Relaxed structures: Fm-3m Ag(111) on C2/c Ta2O5(100)

4 cells of Ag(111) on 1 of Ta2O5(100), with [1-21] along [010]; the film is strained by −3.2% and −4.5% in the plane and +3.2% along its normal. The learned potential PET-MAD placed the film on the substrate, for up to three pairs of terminations. DFT then relaxed up to 6 Å on each side of the interface, with the rest of the substrate held and the rest of the film rigid, and the same atoms of each slab alone.

The interface (Ag20O30Ta12), relaxed in r2SCAN+rVV10:
62
Lattice="4.8378 0 0 0 5.5109 0 0 0 43.2" pbc="T T F"
O 4.69 2.388 6.745
O 0.137 5.141 6.747
Ta 3.755 0.892 7.552
O 2.269 2.119 7.559
Ta 1.074 3.646 7.553
O 2.556 4.876 7.558
O 4.342 0.986 9.347
O 0.492 3.737 9.35
O 2.139 0.108 10.687
O 2.699 2.864 10.687
Ta 3.644 1.339 11.081
Ta 1.195 4.095 11.081
O 0.348 2.291 11.896
O 4.49 5.046 11.896
O 2.767 1.221 13
O 2.071 3.976 13
Ta 1.231 2.188 13.817
Ta 3.607 4.943 13.817
O 0.273 0.659 14.202
O 4.565 3.414 14.202
O 1.959 2.548 15.547
O 2.879 5.304 15.547
O 4.565 1.682 16.893
O 0.273 4.437 16.893
Ta 3.607 0.153 17.278
Ta 1.231 2.908 17.278
O 2.071 1.12 18.095
O 2.767 3.876 18.095
O 4.488 0.057 19.208
O 0.349 2.812 19.208
Ta 1.196 1.011 20.006
Ta 3.642 3.767 20.006
O 2.699 2.24 20.41
O 2.138 4.995 20.41
O 0.488 1.366 21.751
O 4.348 4.122 21.751
O 2.606 0.292 23.443
O 2.229 3.047 23.442
Ta 1.103 1.488 23.525
Ta 3.731 4.244 23.525
O 4.637 2.691 24.317
O 0.194 5.447 24.318
Ag 4.836 2.709 26.734
Ag 4.831 5.464 26.736
Ag 2.405 1.329 26.768
Ag 2.421 4.084 26.766
Ag 4.029 4.087 29.149
Ag 4.028 1.33 29.153
Ag 1.598 2.708 29.162
Ag 1.599 5.463 29.169
Ag 0.79 1.331 31.576
Ag 3.209 2.708 31.576
Ag 0.79 4.086 31.576
Ag 3.209 5.464 31.576
Ag 2.394 1.327 33.997
Ag 4.813 2.705 33.997
Ag 2.394 4.083 33.997
Ag 4.813 5.46 33.997
Ag 3.999 1.328 36.447
Ag 1.58 2.706 36.447
Ag 3.999 4.083 36.447
Ag 1.58 5.461 36.447

The strained slab of Fm-3m Ag(111) alone (Ag20), relaxed in r2SCAN+rVV10:
20
Lattice="4.8378 0 0 0 5.5109 0 0 0 23.04" pbc="T T F"
Ag 2.396 1.331 6.686
Ag 4.815 2.709 6.687
Ag 2.397 4.086 6.688
Ag 4.816 5.464 6.688
Ag 4 1.331 9.11
Ag 1.582 2.708 9.109
Ag 4.001 4.086 9.111
Ag 1.582 5.464 9.11
Ag 0.766 1.332 11.522
Ag 3.185 2.71 11.522
Ag 0.766 4.088 11.522
Ag 3.185 5.465 11.522
Ag 2.37 1.329 13.942
Ag 4.789 2.707 13.942
Ag 2.37 4.084 13.942
Ag 4.789 5.462 13.942
Ag 3.975 1.329 16.393
Ag 1.556 2.707 16.393
Ag 3.975 4.085 16.393
Ag 1.556 5.463 16.393
